Relaxed structures: Sb(0001) on CaTiO3(001) (orthorhombic perovskite structure)

The metal film is strained to fit the substrate, and the learned potential PET-MAD placed it. DFT then relaxed the substrate's upper half and the film's two nearest planes, with the rest of the film rigid.

The interface (24 Ca, 72 O, 48 Sb and 24 Ti atoms), relaxed in r2SCAN+rVV10:
168
Lattice="0 7.6078 0 -16.304 0 0 0 0 33.0857" pbc="T T F"
O -11.787 0.058 5.5
O -6.352 0.058 5.5
O -0.917 0.058 5.5
O -11.787 3.744 5.5
O -6.352 3.744 5.5
O -0.917 3.744 5.5
O -13.755 5.705 5.98
O -8.32 5.705 5.98
O -2.886 5.705 5.98
Ca -16.116 5.705 6.199
Ca -10.681 5.705 6.199
Ca -5.246 5.705 6.199
Ca -16.077 1.901 6.401
O -13.713 1.901 6.447
Ca -10.643 1.901 6.401
O -8.278 1.901 6.447
Ca -5.208 1.901 6.401
O -2.844 1.901 6.447
Ti -13.273 3.855 6.432
Ti -7.839 3.855 6.432
Ti -2.404 3.855 6.432
Ti -13.273 7.555 6.432
Ti -7.839 7.555 6.432
Ti -2.404 7.555 6.432
O -15.183 3.99 7.495
O -9.748 3.99 7.495
O -4.314 3.99 7.495
O -15.183 7.42 7.495
O -9.749 7.42 7.495
O -4.314 7.42 7.495
O -12.51 4.058 8.058
O -7.075 4.058 8.058
O -1.641 4.058 8.058
O -12.51 7.353 8.058
O -7.075 7.353 8.058
O -1.641 7.353 8.058
O -11.007 1.902 8.684
O -5.572 1.902 8.684
O -0.138 1.902 8.684
Ti -16.164 0.014 9.054
Ti -10.73 0.014 9.054
Ti -5.295 0.014 9.054
Ca -13.332 1.901 9.133
Ca -7.897 1.901 9.133
Ca -2.463 1.901 9.133
Ti -16.164 3.789 9.054
Ti -10.73 3.789 9.054
Ti -5.295 3.789 9.054
Ca -13.735 5.705 9.132
Ca -8.301 5.705 9.132
Ca -2.866 5.705 9.132
O -16.177 5.705 9.452
O -10.742 5.705 9.452
O -5.307 5.705 9.452
O -14.725 0.308 10.22
O -9.291 0.308 10.22
O -3.856 0.308 10.22
O -14.725 3.496 10.22
O -9.291 3.496 10.22
O -3.856 3.496 10.22
O -12 0.301 10.698
O -6.565 0.296 10.702
O -1.129 0.29 10.7
O -12 3.502 10.697
O -6.565 3.506 10.702
O -1.129 3.512 10.699
O -13.459 5.705 11.434
O -8.034 5.705 11.431
O -2.62 5.705 11.432
Ca -5.174 1.901 11.747
Ca -11.018 5.703 11.741
Ca -0.164 5.706 11.746
Ti -13.453 0.015 11.844
Ti -2.584 0.009 11.849
Ca -16.055 1.902 11.767
Ca -10.61 1.902 11.762
Ti -13.454 3.788 11.844
Ti -2.584 3.794 11.848
Ca -5.579 5.706 11.754
Ti -8.016 0.008 11.854
Ti -8.015 3.794 11.854
O -13.739 1.901 12.21
O -8.289 1.901 12.216
O -2.84 1.901 12.207
O -4.38 4.025 12.819
O -15.239 4.075 12.829
O -9.809 4.055 12.827
O -15.236 7.333 12.834
O -9.811 7.355 12.824
O -4.38 7.385 12.819
O -12.498 3.983 13.418
O -7.066 4.005 13.43
O -1.63 4.014 13.42
O -12.499 7.427 13.419
O -7.066 7.405 13.429
O -1.628 7.397 13.419
O -0.134 1.901 14.343
O -10.98 1.901 14.389
O -5.602 1.901 14.426
Ti -5.145 3.841 14.44
Ti -16.018 3.852 14.44
Ti -10.589 3.86 14.44
Ti -10.59 7.55 14.437
Ti -16.019 7.557 14.442
Ti -5.144 7.568 14.442
Ca -13.363 1.901 14.517
Ca -7.97 1.9 14.521
Ca -2.488 1.902 14.501
Ca -13.444 5.705 14.704
Ca -7.949 5.705 14.792
Ca -2.549 5.705 14.778
O -11.081 5.704 14.88
O -5.559 5.705 14.862
O -0.159 5.705 14.916
O -9.121 0.037 15.415
O -14.552 0.091 15.414
O -3.667 0.091 15.403
O -14.548 3.714 15.403
O -3.67 3.713 15.405
O -9.12 3.764 15.421
Sb -12.575 1.905 18.134
Sb -4.488 1.923 18.143
Sb -0.408 1.925 18.087
Sb -14.608 5.715 18.11
Sb -8.484 1.896 18.21
Sb -10.536 5.735 18.186
Sb -6.535 5.72 18.247
Sb -2.417 5.708 18.195
Sb -14.648 3.217 19.625
Sb -10.559 3.223 19.701
Sb -2.421 3.198 19.698
Sb -12.604 7.023 19.716
Sb -4.452 7.049 19.707
Sb -0.347 7.039 19.655
Sb -6.478 3.215 19.788
Sb -8.544 7.041 19.802
Sb -14.64 0.897 22.232
Sb -10.565 0.897 22.232
Sb -6.488 0.897 22.232
Sb -2.412 0.897 22.232
Sb -12.602 4.701 22.232
Sb -8.527 4.701 22.232
Sb -4.45 4.701 22.232
Sb -0.374 4.701 22.232
Sb -12.603 2.165 23.742
Sb -8.527 2.165 23.742
Sb -4.45 2.165 23.742
Sb -0.375 2.165 23.742
Sb -14.641 5.969 23.742
Sb -10.565 5.969 23.742
Sb -6.488 5.969 23.742
Sb -2.413 5.969 23.742
Sb -14.641 3.433 26.013
Sb -10.565 3.433 26.013
Sb -6.489 3.433 26.013
Sb -2.413 3.433 26.013
Sb -12.603 7.237 26.013
Sb -8.527 7.237 26.013
Sb -4.451 7.237 26.013
Sb -0.375 7.237 26.013
Sb -14.64 0.897 27.523
Sb -10.565 0.897 27.523
Sb -6.488 0.897 27.523
Sb -2.412 0.897 27.523
Sb -12.602 4.701 27.523
Sb -8.527 4.701 27.523
Sb -4.45 4.701 27.523
Sb -0.374 4.701 27.523

The strained film alone (48 Sb atoms), relaxed in r2SCAN+rVV10:
48
Lattice="0 7.6078 0 -16.304 0 0 0 0 33.0857" pbc="T T F"
Sb -12.606 1.929 18.227
Sb -8.529 1.928 18.241
Sb -4.451 1.929 18.228
Sb -0.374 1.928 18.223
Sb -14.647 5.731 18.223
Sb -10.565 5.733 18.232
Sb -6.491 5.729 18.24
Sb -2.413 5.729 18.227
Sb -14.643 3.236 19.774
Sb -10.571 3.234 19.779
Sb -6.486 3.228 19.787
Sb -2.412 3.231 19.774
Sb -12.608 7.036 19.772
Sb -8.531 7.034 19.787
Sb -4.447 7.039 19.776
Sb -0.376 7.039 19.773
Sb -14.64 0.897 22.232
Sb -10.565 0.897 22.232
Sb -6.488 0.897 22.232
Sb -2.412 0.897 22.232
Sb -12.602 4.701 22.232
Sb -8.527 4.701 22.232
Sb -4.45 4.701 22.232
Sb -0.374 4.701 22.232
Sb -12.603 2.165 23.742
Sb -8.527 2.165 23.742
Sb -4.45 2.165 23.742
Sb -0.375 2.165 23.742
Sb -14.641 5.969 23.742
Sb -10.565 5.969 23.742
Sb -6.488 5.969 23.742
Sb -2.413 5.969 23.742
Sb -14.641 3.433 26.013
Sb -10.565 3.433 26.013
Sb -6.489 3.433 26.013
Sb -2.413 3.433 26.013
Sb -12.603 7.237 26.013
Sb -8.527 7.237 26.013
Sb -4.451 7.237 26.013
Sb -0.375 7.237 26.013
Sb -14.64 0.897 27.523
Sb -10.565 0.897 27.523
Sb -6.488 0.897 27.523
Sb -2.412 0.897 27.523
Sb -12.602 4.701 27.523
Sb -8.527 4.701 27.523
Sb -4.45 4.701 27.523
Sb -0.374 4.701 27.523

The substrate's slab alone (24 Ca, 72 O and 24 Ti atoms), relaxed in r2SCAN+rVV10:
120
Lattice="0 7.6078 0 -16.304 0 0 0 0 33.0857" pbc="T T F"
O -11.787 0.058 5.5
O -6.352 0.058 5.5
O -0.917 0.058 5.5
O -11.787 3.744 5.5
O -6.352 3.744 5.5
O -0.917 3.744 5.5
O -13.755 5.705 5.98
O -8.32 5.705 5.98
O -2.886 5.705 5.98
Ca -16.116 5.705 6.199
Ca -10.681 5.705 6.199
Ca -5.246 5.705 6.199
Ca -16.077 1.901 6.401
O -13.713 1.901 6.447
Ca -10.643 1.901 6.401
O -8.278 1.901 6.447
Ca -5.208 1.901 6.401
O -2.844 1.901 6.447
Ti -13.273 3.855 6.432
Ti -7.839 3.855 6.432
Ti -2.404 3.855 6.432
Ti -13.273 7.555 6.432
Ti -7.839 7.555 6.432
Ti -2.404 7.555 6.432
O -15.183 3.99 7.495
O -9.748 3.99 7.495
O -4.314 3.99 7.495
O -15.183 7.42 7.495
O -9.749 7.42 7.495
O -4.314 7.42 7.495
O -12.51 4.058 8.058
O -7.075 4.058 8.058
O -1.641 4.058 8.058
O -12.51 7.353 8.058
O -7.075 7.353 8.058
O -1.641 7.353 8.058
O -11.007 1.902 8.684
O -5.572 1.902 8.684
O -0.138 1.902 8.684
Ti -16.164 0.014 9.054
Ti -10.73 0.014 9.054
Ti -5.295 0.014 9.054
Ca -13.332 1.901 9.133
Ca -7.897 1.901 9.133
Ca -2.463 1.901 9.133
Ti -16.164 3.789 9.054
Ti -10.73 3.789 9.054
Ti -5.295 3.789 9.054
Ca -13.735 5.705 9.132
Ca -8.301 5.705 9.132
Ca -2.866 5.705 9.132
O -16.177 5.705 9.452
O -10.742 5.705 9.452
O -5.307 5.705 9.452
O -14.725 0.308 10.22
O -9.291 0.308 10.22
O -3.856 0.308 10.22
O -14.725 3.496 10.22
O -9.291 3.496 10.22
O -3.856 3.496 10.22
O -11.999 0.302 10.692
O -6.564 0.302 10.692
O -1.129 0.302 10.692
O -11.999 3.501 10.691
O -6.564 3.501 10.692
O -1.129 3.501 10.692
O -13.468 5.705 11.432
O -8.033 5.705 11.432
O -2.599 5.705 11.432
Ti -13.449 0.012 11.841
Ti -8.015 0.012 11.841
Ti -2.58 0.012 11.841
Ca -16.049 1.902 11.76
Ca -10.615 1.902 11.76
Ca -5.18 1.902 11.76
Ti -13.449 3.791 11.841
Ti -8.015 3.791 11.841
Ti -2.58 3.791 11.841
Ca -11.015 5.705 11.75
Ca -5.58 5.705 11.75
Ca -0.146 5.705 11.75
O -13.728 1.902 12.206
O -8.293 1.902 12.206
O -2.859 1.902 12.206
O -15.233 4.058 12.833
O -9.799 4.058 12.833
O -4.364 4.058 12.833
O -15.233 7.354 12.832
O -9.799 7.354 12.832
O -4.364 7.354 12.832
O -12.477 3.993 13.403
O -7.042 3.993 13.403
O -1.607 3.993 13.403
O -12.477 7.418 13.403
O -7.042 7.418 13.403
O -1.607 7.418 13.403
O -11.002 1.902 14.44
O -5.567 1.902 14.44
O -0.132 1.902 14.44
Ca -13.367 1.902 14.491
Ca -7.932 1.902 14.491
Ca -2.498 1.902 14.491
Ti -15.997 3.856 14.458
Ti -10.563 3.856 14.458
Ti -5.128 3.856 14.458
Ti -15.997 7.555 14.458
Ti -10.563 7.555 14.458
Ti -5.128 7.555 14.458
Ca -13.404 5.705 14.703
Ca -7.97 5.705 14.703
Ca -2.535 5.705 14.703
O -11.043 5.705 14.914
O -5.608 5.705 14.914
O -0.173 5.705 14.914
O -14.512 0.06 15.393
O -9.078 0.06 15.393
O -3.643 0.06 15.393
O -14.512 3.743 15.393
O -9.078 3.743 15.393
O -3.643 3.743 15.393

The strained film alone (48 Sb atoms), relaxed in r2SCAN+rVV10:
48
Lattice="0 7.6078 0 -16.304 0 0 0 0 33.0857" pbc="T T F"
Sb -12.555 2.097 16.794
Sb -8.479 2.097 16.794
Sb -4.403 2.097 16.794
Sb -0.327 2.097 16.794
Sb -14.593 5.901 16.794
Sb -10.517 5.901 16.794
Sb -6.441 5.901 16.794
Sb -2.365 5.901 16.794
Sb -14.592 3.413 18.344
Sb -10.516 3.413 18.344
Sb -6.44 3.413 18.344
Sb -2.364 3.413 18.344
Sb -12.554 7.217 18.344
Sb -8.478 7.217 18.344
Sb -4.402 7.217 18.344
Sb -0.326 7.217 18.344
Sb -14.589 1.042 20.883
Sb -10.513 1.042 20.883
Sb -6.437 1.042 20.883
Sb -2.361 1.042 20.883
Sb -12.551 4.846 20.883
Sb -8.475 4.846 20.883
Sb -4.399 4.846 20.883
Sb -0.323 4.846 20.883
Sb -12.551 2.31 22.393
Sb -8.475 2.31 22.393
Sb -4.399 2.31 22.393
Sb -0.323 2.31 22.393
Sb -14.589 6.114 22.393
Sb -10.513 6.114 22.393
Sb -6.437 6.114 22.393
Sb -2.361 6.114 22.393
Sb -14.589 3.578 24.664
Sb -10.513 3.578 24.664
Sb -6.437 3.578 24.664
Sb -2.361 3.578 24.664
Sb -12.551 7.382 24.664
Sb -8.475 7.382 24.664
Sb -4.399 7.382 24.664
Sb -0.323 7.382 24.664
Sb -14.589 1.042 26.174
Sb -10.513 1.042 26.174
Sb -6.437 1.042 26.174
Sb -2.361 1.042 26.174
Sb -12.551 4.846 26.174
Sb -8.475 4.846 26.174
Sb -4.399 4.846 26.174
Sb -0.323 4.846 26.174
